Relaxed crystal structures

CuCo2Se3 (Cmcm), relaxed in r2SCAN+rVV10:
{"group": "Cmcm", "cell": {"a": 4.284, "b": 6.656, "c": 15.217}, "sites": [["Cu", "4c", 0, 0.0668, 0.25], ["Co", "8f", 0, 0.3412, 0.5916], ["Se", "4c", 0, 0.7129, 0.25], ["Se", "8f", 0, 0.3082, 0.0684]]}

CuCo2Se3 (R3m), relaxed in r2SCAN+rVV10:
{"group": "R3m", "cell": {"a": 3.624, "c": 26.663}, "sites": [["Se", "3a", 0, 0, 0], ["Co", "3a", 0, 0, 0.378], ["Se", "3a", 0, 0, 0.7571], ["Co", "3a", 0, 0, 0.4805], ["Se", "3a", 0, 0, 0.1993], ["Cu", "3a", 0, 0, 0.9139]]}

CuCo2Se3 (R3m), no spin, relaxed in r2SCAN+rVV10:
{"group": "R3m", "cell": {"a": 3.521, "c": 26.923}, "sites": [["Se", "3a", 0, 0, 0], ["Co", "3a", 0, 0, 0.3771], ["Se", "3a", 0, 0, 0.7621], ["Co", "3a", 0, 0, 0.4779], ["Se", "3a", 0, 0, 0.1945], ["Cu", "3a", 0, 0, 0.9145]]}

CuCo2Se3 (P3m1), relaxed in r2SCAN+rVV10:
{"group": "P3m1", "cell": {"a": 7.244, "c": 18.008}, "sites": [["Co", "3d", 0.5004, 0.4996, 0], ["Se", "1c", "2/3", "1/3", 0.0678], ["Se", "3d", 0.1843, 0.8157, 0.0735], ["Cu", "1a", 0, 0, 0.1084], ["Co", "1b", "1/3", "2/3", 0.1589], ["Co", "1c", "2/3", "1/3", 0.1951], ["Se", "1a", 0, 0, 0.2395], ["Se", "3d", 0.4895, 0.5105, 0.233], ["Co", "3d", 0.829, 0.171, 0.2818], ["Co", "3d", 0.5045, 0.4955, 0.3611], ["Se", "1b", "1/3", "2/3", 0.4034], ["Se", "3d", 0.8428, 0.1572, 0.4092], ["Co", "1c", "2/3", "1/3", 0.4434], ["Co", "1a", 0, 0, 0.4889], ["Co", "1b", "1/3", "2/3", 0.5302], ["Se", "1c", "2/3", "1/3", 0.5678], ["Se", "3d", 0.1576, 0.8424, 0.5711], ["Cu", "3d", 0.5046, 0.4954, 0.6286], ["Cu", "3d", 0.1597, 0.8403, 0.706], ["Se", "1a", 0, 0, 0.7677], ["Se", "3d", 0.5093, 0.4907, 0.7634], ["Co", "1b", "1/3", "2/3", 0.8042], ["Co", "1c", "2/3", "1/3", 0.8398], ["Cu", "1a", 0, 0, 0.896], ["Se", "1b", "1/3", "2/3", 0.9328], ["Se", "3d", 0.8143, 0.1857, 0.9267]]}

CuCo2Se3 (C2/m), relaxed in r2SCAN+rVV10:
{"group": "C2/m", "cell": {"a": 122.813, "b": 3.577, "c": 5.246, "beta": 90.63}, "sites": [["Co", "2a", 0, 0, 0], ["Co", "2c", 0, 0, 0.5], ["Co", "4i", 0.525, 0, 0.0131], ["Co", "4i", 0.05, 0, 0.0263], ["Co", "4i", 0.05, 0, 0.5264], ["Co", "4i", 0.575, 0, 0.0394], ["Co", "4i", 0.1, 0, 0.0527], ["Co", "4i", 0.0999, 0, 0.5526], ["Co", "4i", 0.6249, 0, 0.0651], ["Co", "4i", 0.15, 0, 0.0846], ["Co", "4i", 0.15, 0, 0.5835], ["Co", "4i", 0.6749, 0, 0.1003], ["Co", "4i", 0.1996, 0, 0.1062], ["Se", "4i", 0.0167, 0, 0.2386], ["Se", "4i", 0.5415, 0, 0.2577], ["Se", "4i", 0.0667, 0, 0.2649], ["Se", "4i", 0.5914, 0, 0.284], ["Se", "4i", 0.1166, 0, 0.2911], ["Se", "4i", 0.6414, 0, 0.3106], ["Se", "4i", 0.1668, 0, 0.3279], ["Se", "4i", 0.6913, 0, 0.3363], ["Se", "4i", 0.2157, 0, 0.3678], ["Se", "4i", 0.5085, 0, 0.7685], ["Se", "4i", 0.0333, 0, 0.7878], ["Se", "4i", 0.5585, 0, 0.7948], ["Se", "4i", 0.0833, 0, 0.8141], ["Se", "4i", 0.6084, 0, 0.8206], ["Se", "4i", 0.1333, 0, 0.8416], ["Se", "4i", 0.6586, 0, 0.856], ["Se", "4i", 0.1831, 0, 0.8753], ["Se", "4i", 0.7068, 0, 0.8675], ["Cu", "4i", 0.7244, 0, 0.1056], ["Cu", "4i", 0.7241, 0, 0.6348], ["Cu", "4i", 0.2352, 0, 0.3667], ["Cu", "4i", 0.2349, 0, 0.8691], ["Cu", "4i", 0.7449, 0, 0.1215], ["Cu", "4i", 0.7448, 0, 0.6233]]}

CuCo2Se3 (Pnma), relaxed in r2SCAN+rVV10:
{"group": "Pcmn", "cell": {"a": 6.586, "b": 11.368, "c": 6.422}, "sites": [["Cu", "4c", 0.5853, 0.25, 0.1115], ["Co", "8d", 0.0822, 0.0835, 0.1183], ["Se", "4c", 0.9191, 0.25, 0.2445], ["Se", "8d", 0.4116, 0.083, 0.2502]]}

CuCo2Se3 (C2/m), relaxed in r2SCAN+rVV10:
{"group": "C2/m", "cell": {"a": 12.746, "b": 7.35, "c": 18.053, "beta": 89.76}, "sites": [["Co", "2b", 0, 0.5, 0], ["Co", "4e", 0.25, 0.25, 0], ["Co", "2c", 0, 0, 0.5], ["Se", "4i", 0.6655, 0, 0.0667], ["Se", "4i", 0.1845, 0, 0.0724], ["Se", "8j", 0.9076, 0.2771, 0.0719], ["Co", "4i", -0.0009, 0, 0.104], ["Co", "4i", 0.3343, 0, 0.1585], ["Co", "4i", 0.6644, 0, 0.1958], ["Se", "4i", -0.0077, 0, 0.2321], ["Se", "4i", 0.4883, 0, 0.2357], ["Se", "8j", 0.7553, 0.7382, 0.2312], ["Co", "4i", 0.8271, 0, 0.2833], ["Cu", "8j", 0.5811, 0.2581, 0.2844], ["Co", "4i", 0.5011, 0, 0.367], ["Cu", "8j", 0.7512, 0.7425, 0.3655], ["Se", "4i", 0.3378, 0, 0.42], ["Se", "4i", 0.8446, 0, 0.4141], ["Se", "8j", 0.5766, 0.2606, 0.4185], ["Co", "4i", 0.6686, 0, 0.4532]]}

CuCo2Se3 (P-3m1), relaxed in r2SCAN+rVV10:
{"group": "P-3m1", "cell": {"a": 7.308, "c": 18.086}, "sites": [["Co", "3e", 0.5, 0, 0], ["Co", "1b", 0, 0, 0.5], ["Se", "2d", "2/3", "1/3", 0.066], ["Se", "6i", 0.1847, 0.8153, 0.0726], ["Cu", "2c", 0, 0, 0.1078], ["Co", "2d", "1/3", "2/3", 0.1563], ["Co", "2d", "2/3", "1/3", 0.1941], ["Se", "2c", 0, 0, 0.2382], ["Se", "6i", 0.4909, 0.5091, 0.2316], ["Co", "6i", 0.8302, 0.1698, 0.2854], ["Cu", "6i", 0.4921, 0.5079, 0.3672], ["Se", "2d", "1/3", "2/3", 0.4292], ["Se", "6i", 0.8459, 0.1541, 0.4145], ["Co", "2d", "2/3", "1/3", 0.4444]]}

CuCo2Se3 (P21/m), relaxed in r2SCAN+rVV10:
{"group": "P2_1/m", "cell": {"a": 3.862, "b": 11.492, "c": 5.378, "beta": 90.88}, "sites": [["Cu", "2e", 0.2085, 0.25, 0.4977], ["Co", "4f", 0.2898, 0.5853, 0.4993], ["Se", "2e", 0.709, 0.25, 0.2337], ["Se", "4f", 0.2138, 0.0801, 0.7634]]}

CuCo2Se3 (P2/m), relaxed in r2SCAN+rVV10:
{"group": "P2/m", "cell": {"a": 60.653, "b": 3.581, "c": 5.303, "beta": 89.19}, "sites": [["Co", "1a", 0, 0, 0], ["Co", "1c", 0, 0, 0.5], ["Co", "2n", 0.0505, 0.5, 0.0021], ["Co", "2m", 0.101, 0, 0.004], ["Co", "2m", 0.101, 0, 0.5041], ["Co", "2n", 0.1516, 0.5, 0.0061], ["Co", "2m", 0.2021, 0, 0.0083], ["Co", "2m", 0.2021, 0, 0.5083], ["Co", "2n", 0.2526, 0.5, 0.0098], ["Co", "2m", 0.3031, 0, 0.0106], ["Co", "2m", 0.3031, 0, 0.5106], ["Co", "2n", 0.3537, 0.5, 0.0104], ["Co", "2m", 0.4053, 0, 0.0045], ["Cu", "2m", 0.4025, 0, 0.5044], ["Se", "2m", 0.0337, 0, 0.2312], ["Se", "2n", 0.0837, 0.5, 0.2358], ["Se", "2m", 0.1347, 0, 0.2353], ["Se", "2n", 0.1847, 0.5, 0.2399], ["Se", "2m", 0.2358, 0, 0.2396], ["Se", "2n", 0.2858, 0.5, 0.2423], ["Se", "2m", 0.337, 0, 0.2426], ["Se", "2n", 0.3872, 0.5, 0.2282], ["Se", "2m", 0.4399, 0, 0.2464], ["Se", "2n", 0.0173, 0.5, 0.7683], ["Se", "2m", 0.0673, 0, 0.7729], ["Se", "2n", 0.1184, 0.5, 0.7724], ["Se", "2m", 0.1684, 0, 0.7769], ["Se", "2n", 0.2194, 0.5, 0.7766], ["Se", "2m", 0.2694, 0, 0.7806], ["Se", "2n", 0.3204, 0.5, 0.7783], ["Se", "2m", 0.3703, 0, 0.7867], ["Se", "2n", 0.422, 0.5, 0.7634], ["Cu", "2n", 0.4588, 0.5, 0.9884], ["Cu", "2n", 0.4582, 0.5, 0.515], ["Cu", "2m", 0.48, 0, 0.2484], ["Cu", "2m", 0.4796, 0, 0.7483], ["Cu", "1e", 0.5, 0.5, 0], ["Cu", "1h", 0.5, 0.5, 0.5]]}

CuCo2Se3 (P-3m1), relaxed in r2SCAN:
{"group": "P-3m1", "cell": {"a": 7.353, "c": 18.254}, "sites": [["Co", "3e", 0.5, 0, 0], ["Co", "1b", 0, 0, 0.5], ["Se", "2d", "2/3", "1/3", 0.0653], ["Se", "6i", 0.1854, 0.8146, 0.0724], ["Cu", "2c", 0, 0, 0.107], ["Co", "2d", "1/3", "2/3", 0.1556], ["Co", "2d", "2/3", "1/3", 0.1926], ["Se", "2c", 0, 0, 0.2366], ["Se", "6i", 0.4917, 0.5083, 0.232], ["Co", "6i", 0.8317, 0.1683, 0.2853], ["Cu", "6i", 0.4928, 0.5072, 0.3669], ["Se", "2d", "1/3", "2/3", 0.4274], ["Se", "6i", 0.8451, 0.1549, 0.4141], ["Co", "2d", "2/3", "1/3", 0.4467]]}

CuCo2Se3 (P21/m), relaxed in r2SCAN+rVV10:
{"group": "P2_1/m", "cell": {"a": 8.836, "b": 3.624, "c": 12.606, "beta": 102.59}, "sites": [["Cu", "2e", 0.0942, 0.25, 0.487], ["Cu", "2e", 0.202, 0.25, 0.8018], ["Co", "2e", 0.0867, 0.25, 0.971], ["Co", "2e", 0.1837, 0.25, 0.3089], ["Co", "2e", 0.4943, 0.25, 0.3773], ["Co", "2e", 0.5098, 0.25, 0.8786], ["Se", "2e", 0.0068, 0.25, 0.1329], ["Se", "2e", 0.3577, 0.25, 0.017], ["Se", "2e", 0.366, 0.25, 0.5247], ["Se", "2e", 0.6289, 0.25, 0.2324], ["Se", "2e", 0.6513, 0.25, 0.735], ["Se", "2e", 0.9882, 0.25, 0.6445]]}
